Relaxed crystal structures

Mg6TiO8 (Fm-3m), relaxed in HSE06:
{"group": "Fm-3m", "cell": {"a": 8.424}, "sites": [["Mg", "24d", 0, 0.25, 0.25], ["Ti", "4a", 0, 0, 0], ["O", "8c", 0.25, 0.25, 0.25], ["O", "24e", 0.2309, 0, 0]]}
